Relaxed structures: I41/amd Sn(110) on Cmmm Ta5B6(010)

4 cells of Sn(110) on 5 of Ta5B6(010), with [001] along [100]; the film is strained by −0.6% and −1.4% in the plane and +0.9% along its normal. The learned potential PET-MAD placed the film on the substrate, for up to three pairs of terminations. DFT then relaxed up to 6 Å on each side of the interface, with the rest of the substrate held and the rest of the film rigid, and the same atoms of each slab alone.

The interface (B60Sn24Ta50), relaxed in r2SCAN+rVV10:
134
Lattice="3.14 0 0 0 16.4071 0 0 0 48" pbc="T T F"
B 0.003 1.637 7.264
B 0.003 4.918 7.264
B 0.003 8.2 7.264
B 0.003 11.481 7.264
B 0.003 14.763 7.264
Ta 1.573 3.278 7.642
Ta 1.573 6.559 7.642
Ta 1.573 9.841 7.642
Ta 1.573 13.122 7.642
Ta 1.573 16.404 7.642
Ta 0.001 1.637 9.543
Ta 0.001 4.919 9.543
Ta 0.001 8.2 9.543
Ta 0.001 11.482 9.543
Ta 0.001 14.763 9.543
B 1.57 3.279 10.223
B 1.57 6.56 10.223
B 1.57 9.841 10.223
B 1.57 13.123 10.223
B 1.57 16.404 10.223
B 0 3.279 11.303
B 0 6.56 11.303
B 0 9.842 11.303
B 0 13.123 11.303
B 0 16.405 11.303
Ta 1.57 1.639 12.022
Ta 1.57 4.92 12.022
Ta 1.57 8.201 12.022
Ta 1.57 11.483 12.022
Ta 1.57 14.764 12.022
Ta 0 0 13.825
Ta 0 3.281 13.825
Ta 0 6.563 13.825
Ta 0 9.844 13.825
Ta 0 13.126 13.825
B 1.57 1.641 14.543
B 1.57 4.922 14.543
B 1.57 8.204 14.543
B 1.57 11.485 14.543
B 1.57 14.766 14.543
B 0 1.641 15.516
B 0 4.922 15.516
B 0 8.204 15.516
B 0 11.485 15.516
B 0 14.766 15.516
Ta 1.57 0 16.411
Ta 1.57 3.281 16.411
Ta 1.57 6.563 16.411
Ta 1.57 9.844 16.411
Ta 1.57 13.126 16.411
B 0 1.641 17.307
B 0 4.922 17.307
B 0 8.204 17.307
B 0 11.485 17.307
B 0 14.766 17.307
B 1.57 1.641 18.28
B 1.57 4.922 18.28
B 1.57 8.204 18.28
B 1.57 11.485 18.28
B 1.57 14.766 18.28
Ta 0 0 18.998
Ta 0 3.281 18.998
Ta 0 6.563 18.998
Ta 0 9.844 18.998
Ta 0 13.126 18.998
Ta 1.57 1.641 20.803
Ta 1.57 4.922 20.803
Ta 1.57 8.204 20.803
Ta 1.57 11.485 20.803
Ta 1.57 14.766 20.803
B 0 0 21.532
B 0 3.281 21.532
B 0 6.563 21.532
B 0 9.844 21.532
B 0 13.126 21.532
B 1.57 0 22.591
B 1.57 3.281 22.591
B 1.57 6.563 22.591
B 1.57 9.844 22.591
B 1.57 13.126 22.591
Ta 0 1.641 23.321
Ta 0 4.922 23.321
Ta 0 8.204 23.321
Ta 0 11.485 23.321
Ta 0 14.766 23.321
Ta 1.572 0.001 25.122
Ta 1.576 3.282 25.143
Ta 1.575 6.562 25.122
Ta 1.571 9.856 25.116
Ta 1.57 13.116 25.115
B 0.003 8.216 25.829
B 0 14.757 25.83
B 0.006 1.634 25.876
B 0.008 4.93 25.876
B 3.138 11.485 25.859
B 1.574 8.222 26.808
B 1.568 14.749 26.811
B 1.58 1.63 26.858
B 1.582 4.934 26.86
B 1.564 11.485 26.855
Ta 0.025 3.282 27.735
Ta 0.008 6.602 27.706
Ta 3.136 9.838 27.724
Ta 3.133 13.132 27.718
Ta 3.138 16.37 27.712
B 1.576 8.153 28.51
B 1.57 14.814 28.514
B 1.582 1.65 28.569
B 1.596 4.917 28.574
B 1.561 11.491 28.583
Sn 1.569 9.66 30.25
Sn 0 1.443 30.285
Sn 0.048 5.155 30.288
Sn 1.563 13.32 30.26
Sn 0.771 7.442 32.306
Sn 0.527 15.568 32.35
Sn 2.844 3.338 32.578
Sn 1.891 11.457 32.618
Sn 1.612 5.485 34.492
Sn 0.315 9.451 34.508
Sn 0.413 1.199 34.557
Sn 1.67 13.675 34.551
Sn 0.821 3.4 36.574
Sn 2.39 7.502 36.574
Sn 0.821 11.604 36.574
Sn 2.39 15.706 36.574
Sn 1.606 1.35 38.712
Sn 0.036 5.452 38.712
Sn 1.606 9.553 38.712
Sn 0.036 13.655 38.712
Sn 2.401 3.395 40.716
Sn 0.831 7.497 40.716
Sn 2.401 11.599 40.716
Sn 0.831 15.7 40.716

The strained slab of I41/amd Sn(110) alone (Sn24), relaxed in r2SCAN+rVV10:
24
Lattice="3.14 0 0 0 16.4071 0 0 0 24" pbc="T T F"
Sn 2.248 1.04 6.814
Sn 0.674 5.141 6.816
Sn 2.245 9.244 6.815
Sn 0.677 13.345 6.815
Sn 2.322 3.249 8.807
Sn 0.754 7.351 8.806
Sn 2.327 11.453 8.806
Sn 0.76 15.555 8.804
Sn 0.521 1.259 10.944
Sn 2.084 5.362 10.944
Sn 0.512 9.464 10.944
Sn 2.081 13.566 10.943
Sn 0.845 3.43 13.022
Sn 2.414 7.532 13.022
Sn 0.845 11.634 13.022
Sn 2.414 15.736 13.022
Sn 1.63 1.38 15.16
Sn 0.06 5.481 15.16
Sn 1.63 9.583 15.16
Sn 0.06 13.685 15.16
Sn 2.425 3.425 17.164
Sn 0.855 7.527 17.164
Sn 2.425 11.629 17.164
Sn 0.855 15.73 17.164

The interface (B60Sn24Ta50), relaxed in r2SCAN+rVV10:
134
Lattice="3.14 0 0 0 16.4071 0 0 0 48" pbc="T T F"
B 0.005 -0.001 7.298
B 0.005 3.28 7.298
B 0.005 6.561 7.298
B 0.005 9.843 7.298
B 0.005 13.124 7.298
Ta 1.575 1.639 7.678
Ta 1.575 4.921 7.678
Ta 1.575 8.202 7.678
Ta 1.575 11.483 7.678
Ta 1.575 14.765 7.678
Ta 0.002 -0.001 9.575
Ta 0.002 3.281 9.575
Ta 0.002 6.562 9.575
Ta 0.002 9.844 9.575
Ta 0.002 13.125 9.575
B 1.571 1.64 10.233
B 1.571 4.921 10.233
B 1.571 8.203 10.233
B 1.571 11.484 10.233
B 1.571 14.765 10.233
B 0 1.64 11.244
B 0 4.921 11.244
B 0 8.203 11.244
B 0 11.484 11.244
B 0 14.765 11.244
Ta 1.57 0 12.123
Ta 1.57 3.281 12.123
Ta 1.57 6.563 12.123
Ta 1.57 9.844 12.123
Ta 1.57 13.126 12.123
B 0 1.641 13.018
B 0 4.922 13.018
B 0 8.204 13.018
B 0 11.485 13.018
B 0 14.766 13.018
B 1.57 1.641 13.991
B 1.57 4.922 13.991
B 1.57 8.204 13.991
B 1.57 11.485 13.991
B 1.57 14.766 13.991
Ta 0 0 14.709
Ta 0 3.281 14.709
Ta 0 6.563 14.709
Ta 0 9.844 14.709
Ta 0 13.126 14.709
Ta 1.57 1.641 16.514
Ta 1.57 4.922 16.514
Ta 1.57 8.204 16.514
Ta 1.57 11.485 16.514
Ta 1.57 14.766 16.514
B 0 0 17.243
B 0 3.281 17.243
B 0 6.563 17.243
B 0 9.844 17.243
B 0 13.126 17.243
B 1.57 0 18.302
B 1.57 3.281 18.302
B 1.57 6.563 18.302
B 1.57 9.844 18.302
B 1.57 13.126 18.302
Ta 0 1.641 19.032
Ta 0 4.922 19.032
Ta 0 8.204 19.032
Ta 0 11.485 19.032
Ta 0 14.766 19.032
Ta 1.57 0 20.837
Ta 1.57 3.281 20.837
Ta 1.57 6.563 20.837
Ta 1.57 9.844 20.837
Ta 1.57 13.126 20.837
B 0 1.641 21.555
B 0 4.922 21.555
B 0 8.204 21.555
B 0 11.485 21.555
B 0 14.766 21.555
B 1.57 1.641 22.528
B 1.57 4.922 22.528
B 1.57 8.204 22.528
B 1.57 11.485 22.528
B 1.57 14.766 22.528
Ta 0.001 3.285 23.412
Ta 0 6.563 23.423
Ta 3.14 9.841 23.412
Ta 3.14 13.131 23.415
Ta 0.001 16.402 23.415
B 1.571 1.636 24.312
B 1.57 4.933 24.321
B 1.57 8.193 24.321
B 1.569 11.49 24.312
B 1.57 14.767 24.32
B 0.002 1.63 25.329
B 0.001 4.922 25.335
B 3.14 8.204 25.335
B 3.139 11.496 25.329
B 0.001 14.767 25.334
Ta 1.572 3.269 25.981
Ta 1.57 6.563 26.041
Ta 1.569 9.857 25.981
Ta 1.569 13.135 26.005
Ta 1.572 16.399 26.005
Ta 0.009 1.629 27.869
Ta 0.005 4.886 27.864
Ta 3.136 8.241 27.864
Ta 3.132 11.497 27.869
Ta 0.001 14.767 27.892
B 1.575 3.313 28.28
B 1.566 9.813 28.281
B 1.578 0.012 28.389
B 1.571 6.563 28.44
B 1.563 13.115 28.39
Sn 1.601 2.176 30.314
Sn 0.002 6.565 30.326
Sn 1.54 10.954 30.313
Sn 1.571 14.767 30.333
Sn 2.339 4.41 32.326
Sn 0.802 8.719 32.327
Sn 1.315 0.4 32.647
Sn 1.832 12.729 32.648
Sn 1.569 6.563 34.434
Sn 3.043 2.46 34.526
Sn 0.089 10.665 34.528
Sn 1.56 14.768 34.677
Sn 2.356 0.409 36.619
Sn 0.785 4.511 36.619
Sn 2.356 8.613 36.619
Sn 0.785 12.714 36.619
Sn 1.571 2.46 38.757
Sn 0.001 6.562 38.757
Sn 1.571 10.664 38.757
Sn 0.001 14.766 38.757
Sn 0.796 0.404 40.761
Sn 2.366 4.505 40.761
Sn 0.796 8.607 40.761
Sn 2.366 12.709 40.761

The interface (B60Sn24Ta50), relaxed in r2SCAN+rVV10:
134
Lattice="3.14 0 0 0 16.4071 0 0 0 48" pbc="T T F"
B 1.571 1.64 7.133
B 1.571 4.921 7.133
B 1.571 8.203 7.133
B 1.571 11.484 7.133
B 1.571 14.765 7.133
Ta 3.139 3.278 7.874
Ta 3.139 6.559 7.874
Ta 3.139 9.84 7.874
Ta 3.139 13.122 7.874
Ta 3.139 16.403 7.874
B 1.568 1.637 8.848
B 1.568 4.919 8.848
B 1.568 8.2 8.848
B 1.568 11.482 8.848
B 1.568 14.763 8.848
B 3.137 1.639 9.803
B 3.137 4.921 9.803
B 3.137 8.202 9.803
B 3.137 11.483 9.803
B 3.137 14.765 9.803
Ta 1.569 -0.002 10.527
Ta 1.569 3.28 10.527
Ta 1.569 6.561 10.527
Ta 1.569 9.843 10.527
Ta 1.569 13.124 10.527
Ta 0 1.641 12.338
Ta 0 4.922 12.338
Ta 0 8.204 12.338
Ta 0 11.485 12.338
Ta 0 14.766 12.338
B 1.57 0 13.068
B 1.57 3.281 13.068
B 1.57 6.563 13.068
B 1.57 9.844 13.068
B 1.57 13.126 13.068
B 0 0 14.127
B 0 3.281 14.127
B 0 6.563 14.127
B 0 9.844 14.127
B 0 13.126 14.127
Ta 1.57 1.641 14.857
Ta 1.57 4.922 14.857
Ta 1.57 8.204 14.857
Ta 1.57 11.485 14.857
Ta 1.57 14.766 14.857
Ta 0 0 16.661
Ta 0 3.281 16.661
Ta 0 6.563 16.661
Ta 0 9.844 16.661
Ta 0 13.126 16.661
B 1.57 1.641 17.38
B 1.57 4.922 17.38
B 1.57 8.204 17.38
B 1.57 11.485 17.38
B 1.57 14.766 17.38
B 0 1.641 18.353
B 0 4.922 18.353
B 0 8.204 18.353
B 0 11.485 18.353
B 0 14.766 18.353
Ta 1.57 0 19.248
Ta 1.57 3.281 19.248
Ta 1.57 6.563 19.248
Ta 1.57 9.844 19.248
Ta 1.57 13.126 19.248
B 0 1.641 20.143
B 0 4.922 20.143
B 0 8.204 20.143
B 0 11.485 20.143
B 0 14.766 20.143
B 1.57 1.641 21.116
B 1.57 4.922 21.116
B 1.57 8.204 21.116
B 1.57 11.485 21.116
B 1.57 14.766 21.116
Ta 0 0 21.834
Ta 0 3.281 21.834
Ta 0 6.563 21.834
Ta 0 9.844 21.834
Ta 0 13.126 21.834
Ta 1.569 1.644 23.64
Ta 1.571 4.918 23.64
Ta 1.571 8.206 23.634
Ta 1.57 11.485 23.646
Ta 1.569 14.763 23.634
B 3.139 0.004 24.353
B 0 3.281 24.364
B 0.001 6.558 24.352
B 0 9.851 24.367
B 0 13.117 24.368
B 1.569 0.006 25.462
B 1.57 3.281 25.469
B 1.572 6.555 25.462
B 1.571 9.846 25.471
B 1.569 13.123 25.472
Ta 3.139 1.645 26.145
Ta 0.002 4.917 26.145
Ta 0.002 8.191 26.122
Ta 3.138 14.778 26.122
Ta 0 11.484 26.19
Ta 1.562 0.01 28.006
Ta 1.571 3.281 28.03
Ta 1.579 6.551 28.006
Ta 1.575 9.802 27.995
Ta 1.566 13.165 27.995
B 0.005 8.23 28.424
B 3.136 14.737 28.423
B 3.133 1.631 28.528
B 0.008 4.929 28.529
B 0.001 11.484 28.586
Sn 0.001 3.276 30.476
Sn 0.03 7.082 30.453
Sn 1.57 11.477 30.464
Sn 3.107 15.873 30.455
Sn 0.768 9.327 32.464
Sn 2.36 13.627 32.462
Sn 0.252 1.232 32.791
Sn 2.892 5.317 32.792
Sn 3.133 11.477 34.568
Sn 1.468 7.376 34.662
Sn 1.665 15.575 34.662
Sn 3.132 3.272 34.821
Sn 2.35 1.222 36.755
Sn 0.78 5.324 36.755
Sn 2.35 9.425 36.755
Sn 0.78 13.527 36.755
Sn 1.565 3.273 38.893
Sn 3.135 7.375 38.893
Sn 1.565 11.477 38.893
Sn 3.135 15.578 38.893
Sn 0.791 1.216 40.897
Sn 2.361 5.318 40.897
Sn 0.791 9.42 40.897
Sn 2.361 13.522 40.897
